Relaxed structures from a DFT study of Zr at the (10-12)[1-210] symmetric tilt grain boundary in hcp Ru

They can include metastable forms and reference structures, such as a clean host or a free molecule. Learned potentials proposed many of the starting structures, and made any amorphous part.

A periodic cell (127 Ru and 1 Zr atoms), relaxed in r2SCAN with the first 24 atoms held:
128
Lattice="5.4082 6.3328 0 -5.4082 6.3328 0 0 0 25.3881" pbc="T T T"
Ru 0 1.257 0
Ru -2.704 3.847 0
Ru 0 3.847 0
Ru 2.704 3.847 0
Ru -2.704 7.59 0
Ru 0 7.59 0
Ru 2.704 7.59 0
Ru 0 10.18 0
Ru -4.056 5.699 1.309
Ru -1.352 5.699 1.309
Ru 1.352 5.699 1.309
Ru 4.056 5.699 1.309
Ru -1.352 2.967 1.952
Ru 1.352 2.968 1.952
Ru -1.352 9.3 1.952
Ru 1.352 9.3 1.952
Ru -1.352 2.967 23.436
Ru 1.352 2.968 23.436
Ru -1.352 9.3 23.436
Ru 1.352 9.3 23.436
Ru -4.056 5.699 24.079
Ru -1.352 5.699 24.079
Ru 1.352 5.699 24.079
Ru 4.056 5.699 24.079
Ru 0 0.972 2.914
Ru -2.704 7.303 2.916
Ru 0 7.305 2.914
Ru 2.704 7.305 2.912
Ru -2.704 4.725 3.439
Ru 0 4.724 3.439
Ru 2.705 4.724 3.437
Ru 0.001 11.057 3.439
Ru -1.353 2.735 4.523
Ru 1.352 2.732 4.527
Ru -1.352 9.065 4.527
Ru 1.352 9.068 4.523
Ru -4.055 6.477 5.014
Ru -1.353 6.477 5.014
Ru 1.353 6.476 5.012
Ru 4.057 6.476 5.012
Ru -2.703 4.456 6.072
Ru -0.002 4.463 6.064
Ru 2.705 4.462 6.061
Ru 0.003 10.795 6.064
Ru 0 1.86 6.609
Ru -2.703 8.194 6.61
Ru 0.002 8.192 6.609
Ru 2.705 8.195 6.611
Ru 1.347 6.189 7.644
Ru 4.064 6.189 7.644
Ru -4.055 6.179 7.659
Ru -1.351 6.179 7.659
Ru 1.357 3.595 8.145
Ru -1.353 9.928 8.144
Ru -1.35 3.591 8.155
Ru 1.354 9.925 8.155
Ru 0.009 1.595 9.217
Ru -2.702 7.93 9.238
Ru -0.005 7.928 9.216
Ru 2.706 7.92 9.239
Ru 2.706 5.352 9.73
Ru -2.702 5.347 9.769
Ru 0.014 5.35 9.768
Ru -0.011 11.682 9.768
Ru 1.344 3.334 10.716
Ru -1.347 3.369 10.745
Ru -1.341 9.666 10.715
Ru 1.349 9.702 10.744
Ru 1.32 7.049 11.303
Ru 4.093 7.049 11.302
Ru -4.067 6.942 11.374
Ru -1.336 6.942 11.374
Ru 0.023 2.483 12.694
Ru -2.699 5.065 12.691
Ru -0.019 5.053 12.69
Zr 2.71 5.057 12.694
Ru -2.702 8.757 12.695
Ru -0.016 8.816 12.694
Ru 2.707 8.804 12.694
Ru 0.029 11.386 12.689
Ru -4.068 6.939 14.012
Ru -1.336 6.939 14.013
Ru 1.319 7.047 14.083
Ru 4.094 7.048 14.084
Ru -1.346 3.371 14.643
Ru 1.35 9.703 14.644
Ru 1.344 3.336 14.672
Ru -1.339 9.667 14.673
Ru -2.702 5.348 15.621
Ru 0.014 5.351 15.623
Ru -0.01 11.684 15.623
Ru 2.707 5.352 15.659
Ru -2.702 7.932 16.148
Ru 2.706 7.921 16.146
Ru 0.009 1.595 16.17
Ru -0.004 7.929 16.169
Ru -1.352 3.592 17.233
Ru 1.356 3.595 17.243
Ru -1.354 9.928 17.244
Ru 1.353 9.925 17.233
Ru -4.054 6.181 17.73
Ru -1.351 6.181 17.73
Ru 1.347 6.191 17.744
Ru 4.064 6.191 17.744
Ru 0.001 1.86 18.78
Ru -2.703 8.194 18.778
Ru 0.002 8.192 18.779
Ru 2.705 8.195 18.778
Ru -2.703 4.456 19.315
Ru -0.002 4.463 19.323
Ru 2.705 4.463 19.325
Ru 0.003 10.796 19.323
Ru -4.054 6.476 20.373
Ru -1.352 6.476 20.373
Ru 1.353 6.475 20.375
Ru 4.057 6.474 20.376
Ru -1.351 2.735 20.865
Ru 1.353 2.733 20.861
Ru -1.351 9.065 20.861
Ru 1.354 9.068 20.865
Ru 0 4.724 21.949
Ru 0.001 11.057 21.949
Ru -2.703 4.725 21.95
Ru 2.705 4.724 21.952
Ru 0.001 0.973 22.472
Ru -2.704 7.303 22.47
Ru 0 7.305 22.473
Ru 2.704 7.305 22.474

A periodic cell (127 Ru and 1 Zr atoms), relaxed in r2SCAN with the first 24 atoms held:
128
Lattice="5.4082 6.3328 0 -5.4082 6.3328 0 0 0 25.3881" pbc="T T T"
Ru 0 1.257 0
Ru -2.704 3.847 0
Ru 0 3.847 0
Ru 2.704 3.847 0
Ru -2.704 7.59 0
Ru 0 7.59 0
Ru 2.704 7.59 0
Ru 0 10.18 0
Ru -4.056 5.699 1.309
Ru -1.352 5.699 1.309
Ru 1.352 5.699 1.309
Ru 4.056 5.699 1.309
Ru -1.352 2.967 1.952
Ru 1.352 2.968 1.952
Ru -1.352 9.3 1.952
Ru 1.352 9.3 1.952
Ru -1.352 2.967 23.436
Ru 1.352 2.968 23.436
Ru -1.352 9.3 23.436
Ru 1.352 9.3 23.436
Ru -4.056 5.699 24.079
Ru -1.352 5.699 24.079
Ru 1.352 5.699 24.079
Ru 4.056 5.699 24.079
Ru -0.002 0.977 2.909
Ru -2.704 7.306 2.913
Ru 0.003 7.31 2.909
Ru 2.704 7.302 2.926
Ru -2.703 4.729 3.441
Ru 0.001 4.727 3.444
Ru 2.705 4.733 3.445
Ru 0 11.059 3.444
Ru -1.351 2.737 4.526
Ru 1.343 2.754 4.521
Ru -1.343 9.086 4.521
Ru 1.351 9.07 4.525
Ru -4.056 6.496 5.008
Ru -1.351 6.497 5.007
Ru 1.353 6.484 5.02
Ru 4.056 6.485 5.02
Ru -2.703 4.482 6.071
Ru -0.01 4.477 6.053
Ru 2.705 4.462 6.081
Ru 0.012 10.81 6.053
Ru 0.013 1.884 6.627
Ru -2.703 8.222 6.578
Ru -0.011 8.217 6.627
Ru 2.706 8.214 6.622
Ru -4.077 6.176 7.64
Ru -1.328 6.176 7.639
Ru 1.352 6.223 7.66
Ru 4.059 6.223 7.66
Ru 1.326 3.653 8.143
Ru -1.323 9.986 8.144
Ru -1.354 3.606 8.164
Ru 1.358 9.938 8.164
Ru -0.048 1.616 9.258
Zr -2.701 7.944 9.334
Ru 0.052 7.949 9.258
Ru 2.707 7.953 9.279
Ru -0.022 5.398 9.746
Ru 0.027 11.731 9.744
Ru -2.702 5.304 9.814
Ru 2.707 5.377 9.751
Ru -1.328 3.36 10.764
Ru 1.322 3.461 10.793
Ru 1.331 9.692 10.764
Ru -1.319 9.795 10.795
Ru 1.346 6.921 11.415
Ru 4.068 6.92 11.416
Ru -4.109 6.881 11.478
Ru -1.294 6.882 11.478
Ru 0.002 2.447 12.706
Ru -2.7 5.049 12.716
Ru -2.701 8.766 12.67
Ru 0.005 8.78 12.707
Ru 2.707 8.785 12.698
Ru 0.009 5.024 12.793
Ru 2.709 5.015 12.76
Ru 0.001 11.357 12.794
Ru 1.358 6.95 14.042
Ru 4.055 6.95 14.042
Ru -4.049 6.946 14.06
Ru -1.354 6.946 14.06
Ru -1.351 3.317 14.662
Ru 1.364 3.314 14.655
Ru -1.36 9.647 14.655
Ru 1.356 9.65 14.662
Ru -2.702 5.316 15.639
Ru 0.005 5.313 15.628
Ru 2.706 5.319 15.625
Ru -0.001 11.646 15.627
Ru -0.001 1.572 16.158
Ru -2.702 7.901 16.162
Ru 0.005 7.905 16.158
Ru 2.706 7.905 16.161
Ru -1.35 3.571 17.241
Ru 1.353 3.571 17.237
Ru -1.35 9.903 17.236
Ru 1.353 9.904 17.242
Ru -4.056 6.162 17.735
Ru -1.349 6.163 17.735
Ru 1.354 6.163 17.735
Ru 4.057 6.163 17.735
Ru 0.002 1.843 18.784
Ru -2.703 8.176 18.786
Ru 0.001 8.176 18.784
Ru 2.705 8.177 18.786
Ru -2.703 4.446 19.322
Ru 0.002 4.446 19.321
Ru 2.705 4.445 19.319
Ru 0 10.778 19.322
Ru -4.055 6.461 20.372
Ru -1.351 6.461 20.372
Ru 1.353 6.46 20.371
Ru 4.057 6.46 20.371
Ru -1.351 2.722 20.864
Ru 1.353 2.722 20.864
Ru -1.351 9.055 20.864
Ru 1.353 9.055 20.864
Ru -2.704 4.716 21.95
Ru 2.705 4.716 21.95
Ru 0.001 4.716 21.95
Ru 0 11.049 21.95
Ru 0.001 0.968 22.471
Ru -2.704 7.301 22.473
Ru 0.001 7.301 22.471
Ru 2.704 7.301 22.473

A periodic cell (127 Ru and 1 Zr atoms), relaxed in r2SCAN with the first 24 atoms held:
128
Lattice="5.4082 6.3328 0 -5.4082 6.3328 0 0 0 25.3881" pbc="T T T"
Ru 0 1.257 0
Ru -2.704 3.847 0
Ru 0 3.847 0
Ru 2.704 3.847 0
Ru -2.704 7.59 0
Ru 0 7.59 0
Ru 2.704 7.59 0
Ru 0 10.18 0
Ru -4.056 5.699 1.309
Ru -1.352 5.699 1.309
Ru 1.352 5.699 1.309
Ru 4.056 5.699 1.309
Ru -1.352 2.967 1.952
Ru 1.352 2.968 1.952
Ru -1.352 9.3 1.952
Ru 1.352 9.3 1.952
Ru -1.352 2.967 23.436
Ru 1.352 2.968 23.436
Ru -1.352 9.3 23.436
Ru 1.352 9.3 23.436
Ru -4.056 5.699 24.079
Ru -1.352 5.699 24.079
Ru 1.352 5.699 24.079
Ru 4.056 5.699 24.079
Ru 0 0.976 2.911
Ru -2.704 7.308 2.912
Ru 0.001 7.308 2.912
Ru 2.704 7.308 2.912
Ru -2.703 4.73 3.437
Ru 0 4.73 3.437
Ru 2.705 4.729 3.435
Ru 0 11.062 3.435
Ru -1.352 2.737 4.524
Ru 1.35 2.74 4.521
Ru -1.352 9.068 4.524
Ru 1.354 9.073 4.521
Ru -4.057 6.483 5.009
Ru -1.351 6.476 5.012
Ru 1.354 6.483 5.009
Ru 4.057 6.477 5.019
Ru -2.7 4.471 6.061
Ru -0.002 4.47 6.06
Ru 2.71 4.468 6.06
Ru -0.003 10.801 6.06
Ru 0 1.869 6.606
Ru -2.703 8.207 6.6
Ru 0.001 8.207 6.6
Ru 2.708 8.202 6.606
Ru -4.065 6.196 7.636
Ru 1.363 6.196 7.637
Ru -1.351 6.195 7.656
Ru 4.058 6.191 7.66
Ru 1.355 3.607 8.142
Ru 1.352 9.941 8.142
Ru -1.35 3.602 8.162
Ru -1.35 9.922 8.163
Ru -0.001 1.616 9.247
Ru 2.709 7.95 9.247
Ru -2.724 7.961 9.212
Ru 0.024 7.961 9.213
Ru -2.748 5.331 9.696
Ru 0.048 5.332 9.696
Ru 2.689 5.363 9.747
Ru 0.02 11.697 9.748
Ru 1.354 3.345 10.741
Ru -1.35 9.735 10.75
Ru 1.352 9.677 10.741
Ru -1.35 3.402 10.768
Ru -4.113 6.947 11.394
Zr -1.35 6.851 11.385
Ru 1.414 6.947 11.395
Ru 4.058 6.944 11.393
Ru 0.019 2.455 12.706
Ru 2.723 5.078 12.714
Ru -2.737 8.814 12.707
Ru 0.039 8.813 12.708
Ru 2.691 8.787 12.705
Ru -0.01 11.411 12.714
Ru -2.752 4.995 12.862
Ru 0.056 4.995 12.861
Ru -4.048 6.953 14.022
Ru 1.349 6.953 14.022
Ru 4.058 6.954 14.026
Ru -1.35 6.996 14.107
Ru -1.35 3.341 14.656
Ru 1.348 3.337 14.681
Ru -1.35 9.647 14.656
Ru 1.361 9.67 14.681
Ru -2.703 5.335 15.636
Ru 0.003 5.335 15.636
Ru 2.712 5.332 15.627
Ru -0.003 11.665 15.627
Ru 0.005 1.579 16.16
Ru -2.71 7.928 16.177
Ru 0.009 7.927 16.177
Ru 2.703 7.912 16.16
Ru -1.351 3.579 17.235
Ru 1.352 3.576 17.243
Ru -1.351 9.92 17.244
Ru 1.354 9.909 17.242
Ru -4.059 6.172 17.737
Ru -1.351 6.171 17.744
Ru 1.358 6.172 17.737
Ru 4.058 6.167 17.727
Ru -0.001 1.854 18.787
Ru -2.704 8.185 18.791
Ru 0.003 8.185 18.791
Ru 2.708 8.187 18.786
Ru -2.702 4.456 19.322
Ru -0.001 4.456 19.323
Ru 2.705 4.454 19.326
Ru 0.001 10.787 19.326
Ru -4.056 6.467 20.373
Ru -1.351 6.467 20.377
Ru 1.353 6.467 20.373
Ru 4.057 6.469 20.376
Ru -1.351 2.725 20.865
Ru 1.353 2.728 20.865
Ru -1.351 9.061 20.868
Ru 1.353 9.06 20.865
Ru -2.704 4.721 21.951
Ru 0.001 4.721 21.951
Ru 2.705 4.72 21.951
Ru 0 11.053 21.951
Ru 0 0.971 22.475
Ru -2.704 7.303 22.474
Ru 0 7.303 22.474
Ru 2.705 7.304 22.475

A periodic cell (127 Ru and 1 Zr atoms), relaxed in r2SCAN with the first 24 atoms held:
128
Lattice="5.4082 6.3328 0 -5.4082 6.3328 0 0 0 25.3881" pbc="T T T"
Ru 0 1.257 0
Ru -2.704 3.847 0
Ru 0 3.847 0
Ru 2.704 3.847 0
Ru -2.704 7.59 0
Ru 0 7.59 0
Ru 2.704 7.59 0
Ru 0 10.18 0
Ru -4.056 5.699 1.309
Ru -1.352 5.699 1.309
Ru 1.352 5.699 1.309
Ru 4.056 5.699 1.309
Ru -1.352 2.967 1.952
Ru 1.352 2.968 1.952
Ru -1.352 9.3 1.952
Ru 1.352 9.3 1.952
Ru -1.352 2.967 23.436
Ru 1.352 2.968 23.436
Ru -1.352 9.3 23.436
Ru 1.352 9.3 23.436
Ru -4.056 5.699 24.079
Ru -1.352 5.699 24.079
Ru 1.352 5.699 24.079
Ru 4.056 5.699 24.079
Ru 0.003 0.973 2.911
Ru -2.704 7.305 2.912
Ru -0.002 7.305 2.911
Ru 2.705 7.302 2.918
Ru -0.001 4.723 3.438
Ru 2.705 4.72 3.442
Ru 0.002 11.056 3.438
Ru -2.703 4.716 3.45
Ru -1.355 2.728 4.524
Ru 1.353 2.732 4.523
Ru -1.353 9.065 4.523
Ru 1.355 9.061 4.524
Ru -4.056 6.474 5.014
Ru -1.351 6.475 5.013
Ru 1.354 6.475 5.003
Ru 4.056 6.476 5.003
Ru -2.703 4.461 6.069
Ru -0.001 4.46 6.065
Ru 2.705 4.468 6.082
Ru 0.003 10.793 6.065
Ru 0.005 1.873 6.607
Ru -2.703 8.198 6.616
Ru -0.002 8.205 6.607
Ru 2.705 8.177 6.624
Ru 1.326 6.191 7.614
Ru 4.086 6.191 7.615
Ru -4.053 6.184 7.662
Ru -1.351 6.184 7.662
Ru 1.336 3.554 8.138
Ru -1.332 9.887 8.138
Ru -1.333 3.601 8.153
Ru 1.338 9.934 8.153
Ru 2.706 7.987 9.231
Ru -0.011 1.572 9.255
Ru -2.702 7.943 9.255
Ru 0.016 7.905 9.254
Ru -2.702 5.345 9.78
Ru -0.059 5.345 9.78
Zr 2.706 5.351 9.819
Ru 0.063 11.678 9.78
Ru -1.349 3.337 10.756
Ru 1.322 3.295 10.768
Ru -1.32 9.628 10.769
Ru 1.351 9.669 10.755
Ru -4.058 6.945 11.406
Ru -1.345 6.946 11.405
Ru 1.303 6.998 11.433
Ru 4.111 6.999 11.433
Ru -0.008 2.485 12.736
Ru -2.7 5.073 12.709
Ru 0.008 5.071 12.716
Ru -2.702 8.802 12.707
Ru 0.016 8.818 12.735
Ru 2.707 8.811 12.711
Ru 0 11.404 12.718
Ru 2.708 5.046 12.791
Ru -4.055 6.955 14.023
Ru -1.349 6.956 14.024
Ru 1.352 6.958 14.042
Ru 4.061 6.958 14.043
Ru -1.355 3.358 14.673
Ru 1.364 3.358 14.667
Ru -1.36 9.69 14.667
Ru 1.359 9.691 14.674
Ru -2.702 5.354 15.633
Ru 0.001 5.352 15.637
Ru 2.706 5.356 15.642
Ru 0.003 11.684 15.637
Ru 0.001 1.601 16.16
Ru -2.703 7.933 16.154
Ru 0.003 7.934 16.16
Ru 2.706 7.936 16.159
Ru -1.35 3.591 17.245
Ru 1.353 3.592 17.244
Ru -1.351 9.924 17.244
Ru 1.353 9.924 17.245
Ru -4.055 6.184 17.734
Ru -1.351 6.184 17.734
Ru 1.351 6.183 17.737
Ru 4.06 6.183 17.737
Ru 0.002 1.863 18.787
Ru -2.703 8.195 18.783
Ru 0.001 8.196 18.787
Ru 2.705 8.195 18.786
Ru -2.703 4.463 19.325
Ru 0.001 4.464 19.326
Ru 2.705 4.464 19.325
Ru 0.001 10.797 19.326
Ru -4.055 6.474 20.373
Ru -1.352 6.474 20.373
Ru 1.353 6.474 20.374
Ru 4.056 6.474 20.374
Ru -1.351 2.733 20.865
Ru 1.353 2.733 20.865
Ru -1.351 9.066 20.865
Ru 1.353 9.066 20.865
Ru -2.703 4.725 21.952
Ru 0.001 4.725 21.952
Ru 2.705 4.725 21.952
Ru 0 11.058 21.952
Ru 0.001 0.973 22.473
Ru -2.704 7.305 22.473
Ru 0 7.306 22.474
Ru 2.704 7.306 22.474

A periodic cell (127 Ru and 1 Zr atoms), relaxed in r2SCAN with the first 24 atoms held:
128
Lattice="5.4082 6.3328 0 -5.4082 6.3328 0 0 0 25.3881" pbc="T T T"
Ru 0 1.257 0
Ru -2.704 3.847 0
Ru 0 3.847 0
Ru 2.704 3.847 0
Ru -2.704 7.59 0
Ru 0 7.59 0
Ru 2.704 7.59 0
Ru 0 10.18 0
Ru -4.056 5.699 1.309
Ru -1.352 5.699 1.309
Ru 1.352 5.699 1.309
Ru 4.056 5.699 1.309
Ru -1.352 2.967 1.952
Ru 1.352 2.968 1.952
Ru -1.352 9.3 1.952
Ru 1.352 9.3 1.952
Ru -1.352 2.967 23.436
Ru 1.352 2.968 23.436
Ru -1.352 9.3 23.436
Ru 1.352 9.3 23.436
Ru -4.056 5.699 24.079
Ru -1.352 5.699 24.079
Ru 1.352 5.699 24.079
Ru 4.056 5.699 24.079
Ru 0.001 0.975 2.912
Ru -2.702 7.308 2.917
Ru -0.001 7.308 2.917
Ru 2.704 7.307 2.912
Ru -2.702 4.728 3.437
Ru -0.001 4.728 3.437
Ru 2.704 4.728 3.436
Ru 0.002 11.06 3.436
Ru -1.352 2.73 4.531
Ru 1.348 2.736 4.524
Ru -1.353 9.066 4.521
Ru 1.355 9.069 4.524
Ru -4.056 6.477 5.012
Ru -1.351 6.477 5.018
Ru 1.354 6.478 5.012
Ru 4.057 6.481 5.016
Ru -2.705 4.465 6.067
Ru 0.003 4.465 6.067
Ru 2.692 4.481 6.053
Ru 0.014 10.814 6.053
Ru 0.002 1.869 6.615
Ru -2.701 8.21 6.606
Ru 0 8.209 6.606
Ru 2.705 8.202 6.615
Ru -4.038 6.193 7.633
Ru 1.337 6.193 7.633
Ru -1.35 6.194 7.664
Ru 4.057 6.18 7.655
Ru -1.35 9.938 8.108
Ru -1.349 3.599 8.161
Ru 1.367 3.595 8.165
Ru 1.342 9.928 8.166
Ru -2.732 7.912 9.231
Ru 0.032 7.912 9.231
Ru 0 1.627 9.252
Ru 2.71 7.96 9.251
Ru 2.651 5.412 9.705
Ru 0.057 11.745 9.705
Ru -2.704 5.356 9.762
Ru 0.005 5.356 9.762
Ru 1.299 3.349 10.748
Ru 1.408 9.683 10.749
Ru -1.351 3.366 10.761
Zr -1.35 9.801 10.802
Ru -4.054 6.939 11.399
Ru -1.349 6.887 11.402
Ru 1.357 6.941 11.399
Ru 4.059 6.884 11.405
Ru 0.002 2.447 12.709
Ru -2.703 5.037 12.735
Ru 0.01 5.038 12.737
Ru -2.739 8.774 12.736
Ru 0.042 8.774 12.736
Ru 2.709 8.78 12.709
Ru 2.683 5.066 12.833
Ru 0.03 11.398 12.833
Ru -4.054 6.965 14.046
Ru -1.349 6.954 14.009
Ru 1.354 6.964 14.047
Ru 4.059 6.954 14.034
Ru -1.35 3.343 14.658
Ru 1.339 3.345 14.674
Ru -1.35 9.665 14.652
Ru 1.37 9.677 14.674
Ru -2.697 5.338 15.636
Ru -0.003 5.338 15.637
Ru 2.708 5.335 15.632
Ru 0.001 11.668 15.632
Ru -0.001 1.586 16.167
Ru -2.702 7.919 16.158
Ru 0.003 7.919 16.158
Ru 2.71 7.919 16.167
Ru -1.351 3.584 17.238
Ru 1.353 3.584 17.244
Ru -1.351 9.91 17.235
Ru 1.353 9.917 17.245
Ru -4.054 6.176 17.735
Ru -1.35 6.177 17.734
Ru 1.353 6.176 17.735
Ru 4.058 6.175 17.737
Ru 0.001 1.854 18.787
Ru -2.702 8.19 18.785
Ru 0.001 8.19 18.785
Ru 2.706 8.187 18.787
Ru -2.702 4.456 19.325
Ru 0 4.456 19.325
Ru 2.706 4.457 19.323
Ru 0.001 10.79 19.323
Ru -4.055 6.469 20.373
Ru -1.351 6.469 20.373
Ru 1.353 6.469 20.373
Ru 4.057 6.468 20.374
Ru -1.351 2.727 20.864
Ru 1.353 2.728 20.864
Ru -1.351 9.062 20.864
Ru 1.353 9.061 20.864
Ru -2.703 4.721 21.951
Ru 0.001 4.72 21.951
Ru 2.705 4.722 21.951
Ru 0.001 11.054 21.951
Ru 0.001 0.971 22.473
Ru -2.704 7.304 22.474
Ru 0.001 7.303 22.474
Ru 2.704 7.303 22.473

A periodic cell (127 Ru and 1 Zr atoms), relaxed in r2SCAN with the first 24 atoms held:
128
Lattice="5.4082 6.3328 0 -5.4082 6.3328 0 0 0 25.3881" pbc="T T T"
Ru 0 1.257 0
Ru -2.704 3.847 0
Ru 0 3.847 0
Ru 2.704 3.847 0
Ru -2.704 7.59 0
Ru 0 7.59 0
Ru 2.704 7.59 0
Ru 0 10.18 0
Ru -4.056 5.699 1.309
Ru -1.352 5.699 1.309
Ru 1.352 5.699 1.309
Ru 4.056 5.699 1.309
Ru -1.352 2.967 1.952
Ru 1.352 2.968 1.952
Ru -1.352 9.3 1.952
Ru 1.352 9.3 1.952
Ru -1.352 2.967 23.436
Ru 1.352 2.968 23.436
Ru -1.352 9.3 23.436
Ru 1.352 9.3 23.436
Ru -4.056 5.699 24.079
Ru -1.352 5.699 24.079
Ru 1.352 5.699 24.079
Ru 4.056 5.699 24.079
Ru 0 0.972 2.914
Ru -2.704 7.305 2.913
Ru 0.001 7.305 2.915
Ru 2.704 7.305 2.913
Ru -2.704 4.724 3.438
Ru 0 4.725 3.439
Ru 2.704 4.724 3.439
Ru 0 11.057 3.439
Ru -1.352 2.733 4.524
Ru 1.352 2.732 4.525
Ru -1.353 9.065 4.525
Ru 1.352 9.066 4.524
Ru -4.055 6.477 5.015
Ru -1.351 6.477 5.015
Ru 1.355 6.475 5.014
Ru 4.055 6.475 5.014
Ru -2.703 4.464 6.063
Ru -0.002 4.464 6.063
Ru 2.706 4.458 6.068
Ru 0.004 10.797 6.063
Ru 0 1.861 6.607
Ru -2.703 8.192 6.613
Ru 0.002 8.194 6.608
Ru 2.705 8.193 6.614
Ru -4.052 6.185 7.652
Ru -1.353 6.184 7.652
Ru 1.356 6.181 7.654
Ru 4.055 6.18 7.654
Ru -1.35 3.588 8.144
Ru 1.358 3.593 8.139
Ru -1.355 9.926 8.139
Ru 1.354 9.921 8.144
Ru 0.004 1.597 9.239
Ru -0.001 7.929 9.238
Ru 2.706 7.931 9.235
Ru -2.702 7.954 9.275
Ru 0.002 5.363 9.742
Ru 0 11.696 9.743
Ru 2.706 5.34 9.764
Ru -2.702 5.362 9.761
Ru -1.354 3.365 10.724
Ru 1.306 3.369 10.706
Ru -1.302 9.7 10.707
Ru 1.357 9.698 10.725
Ru -4.093 6.903 11.367
Ru -1.31 6.903 11.368
Ru 1.344 6.963 11.367
Ru 4.07 6.964 11.367
Ru -0.089 2.465 12.695
Ru 0.038 5.024 12.69
Ru -2.7 5.074 12.69
Ru 2.709 5.156 12.689
Zr -2.702 8.799 12.696
Ru 0.095 8.798 12.695
Ru 2.707 8.809 12.694
Ru -0.028 11.357 12.691
Ru -4.094 6.9 14.019
Ru -1.31 6.9 14.018
Ru 1.344 6.959 14.018
Ru 4.069 6.96 14.018
Ru -1.354 3.369 14.663
Ru 1.307 3.372 14.682
Ru -1.302 9.705 14.682
Ru 1.358 9.702 14.663
Ru 2.706 5.343 15.627
Ru -2.702 5.365 15.63
Ru 0.003 5.365 15.648
Ru 0 11.698 15.648
Ru 0.004 1.599 16.147
Ru 0 7.932 16.147
Ru 2.706 7.933 16.15
Ru -2.702 7.956 16.111
Ru -1.351 3.589 17.245
Ru 1.358 3.594 17.249
Ru -1.355 9.927 17.249
Ru 1.353 9.922 17.244
Ru -4.052 6.188 17.736
Ru -1.354 6.188 17.736
Ru 1.356 6.184 17.734
Ru 4.055 6.183 17.735
Ru 0.001 1.862 18.781
Ru -2.703 8.193 18.776
Ru 0.002 8.195 18.781
Ru 2.706 8.194 18.775
Ru -2.703 4.465 19.324
Ru -0.002 4.466 19.324
Ru 2.705 4.459 19.319
Ru 0.004 10.799 19.324
Ru -4.055 6.476 20.373
Ru -1.351 6.476 20.373
Ru 1.355 6.474 20.374
Ru 4.055 6.474 20.374
Ru -1.351 2.734 20.864
Ru 1.353 2.733 20.862
Ru -1.351 9.066 20.863
Ru 1.353 9.067 20.864
Ru 0.001 4.724 21.95
Ru 2.705 4.724 21.95
Ru 0.001 11.057 21.95
Ru -2.704 4.724 21.951
Ru 0 0.973 22.472
Ru -2.704 7.305 22.473
Ru 0.001 7.305 22.472
Ru 2.704 7.305 22.473

A slab (128 Ru and 1 Zr atoms), relaxed in r2SCAN with the first 24 atoms held:
129
Lattice="5.4082 6.3328 0 -5.4082 6.3328 0 0 0 37.48" pbc="T T F"
Ru -1.355 2.979 18.369
Ru 1.349 2.979 18.369
Ru -1.355 9.312 18.369
Ru 1.349 9.312 18.369
Ru -4.059 5.704 19.002
Ru -1.355 5.704 19.002
Ru 1.349 5.704 19.002
Ru 4.053 5.704 19.002
Ru -0.003 1.263 20.306
Ru -2.707 3.853 20.322
Ru -0.003 3.853 20.322
Ru 2.701 3.853 20.322
Ru -2.707 7.596 20.306
Ru -0.003 7.596 20.306
Ru 2.701 7.596 20.306
Ru -0.003 10.186 20.322
Ru -4.059 5.711 21.623
Ru -1.355 5.711 21.623
Ru 1.349 5.712 21.623
Ru 4.053 5.711 21.623
Ru -1.355 2.977 22.276
Ru 1.349 2.977 22.276
Ru -1.355 9.31 22.276
Ru 1.349 9.31 22.276
Zr 1.343 4.163 5.857
Ru 1.353 6.837 6.442
Ru -4.057 6.754 6.473
Ru -1.345 6.79 6.479
Ru 4.049 6.789 6.479
Ru 0.001 2.431 7.415
Ru -2.703 8.765 7.415
Ru -0.013 8.792 7.453
Ru 2.718 8.793 7.452
Ru -2.703 5.093 7.912
Ru -0.036 5.058 7.898
Ru 2.738 5.059 7.897
Ru -0.002 11.424 7.912
Ru -4.056 7.057 8.946
Ru 1.351 7.078 8.933
Ru -1.347 7.07 8.967
Ru 4.05 7.069 8.967
Ru -1.344 3.337 9.518
Ru 1.352 3.33 9.498
Ru -1.362 9.669 9.517
Ru 1.352 9.667 9.514
Ru -2.708 5.336 10.55
Ru 0.002 11.668 10.549
Ru 0.003 5.345 10.563
Ru 2.699 5.345 10.562
Ru 0.001 1.597 11.069
Ru -2.708 7.93 11.07
Ru 0.003 7.929 11.072
Ru 2.699 7.929 11.072
Ru -1.353 3.614 12.139
Ru 1.351 3.613 12.137
Ru -1.355 9.947 12.139
Ru 1.351 9.943 12.135
Ru -4.058 6.195 12.65
Ru -1.356 6.198 12.649
Ru 4.057 6.198 12.649
Ru 1.351 6.199 12.654
Ru -0.003 1.875 13.698
Ru -2.705 8.207 13.699
Ru -0.001 8.207 13.698
Ru 2.702 8.207 13.698
Ru -2.706 4.469 14.235
Ru -0.001 4.469 14.235
Ru 2.701 4.469 14.235
Ru -0.002 10.801 14.235
Ru -4.059 6.486 15.289
Ru -1.355 6.484 15.286
Ru 1.35 6.482 15.289
Ru 4.054 6.484 15.286
Ru -1.355 2.74 15.786
Ru 1.35 2.74 15.786
Ru -1.354 9.073 15.786
Ru 1.349 9.074 15.787
Ru -2.706 4.732 16.864
Ru -0.002 4.73 16.862
Ru 2.703 4.73 16.862
Ru -0.002 11.065 16.865
Ru -0.003 0.981 17.397
Ru -2.707 7.313 17.397
Ru -0.003 7.314 17.399
Ru 2.702 7.314 17.399
Ru -0.003 0.98 23.232
Ru -2.707 7.313 23.232
Ru -0.003 7.313 23.232
Ru 2.701 7.313 23.232
Ru -2.706 4.73 23.766
Ru -0.002 4.73 23.766
Ru 2.702 4.73 23.766
Ru -0.002 11.063 23.766
Ru -1.354 2.743 24.86
Ru 1.35 2.743 24.86
Ru -1.354 9.075 24.86
Ru 1.35 9.075 24.86
Ru -4.058 6.49 25.33
Ru -1.354 6.491 25.33
Ru 1.35 6.49 25.33
Ru 4.054 6.49 25.33
Ru -2.707 4.472 26.396
Ru -0.002 4.472 26.396
Ru 2.702 4.472 26.396
Ru -0.002 10.805 26.396
Ru -0.002 1.861 26.942
Ru -2.706 8.194 26.942
Ru -0.002 8.194 26.942
Ru 2.702 8.194 26.942
Ru -4.057 6.204 27.968
Ru -1.353 6.204 27.968
Ru 1.351 6.204 27.968
Ru 4.055 6.204 27.968
Ru -1.355 3.608 28.525
Ru 1.349 3.608 28.525
Ru -1.355 9.941 28.525
Ru 1.349 9.941 28.525
Ru -0.002 1.622 29.576
Ru -2.706 7.955 29.576
Ru -0.002 7.955 29.576
Ru 2.702 7.955 29.576
Ru -2.705 5.313 30.031
Ru -0.001 5.313 30.031
Ru 2.703 5.313 30.031
Ru -0.001 11.646 30.031
Ru -1.354 3.325 30.985
Ru 1.35 3.325 30.985
Ru -1.354 9.658 30.985
Ru 1.35 9.658 30.985
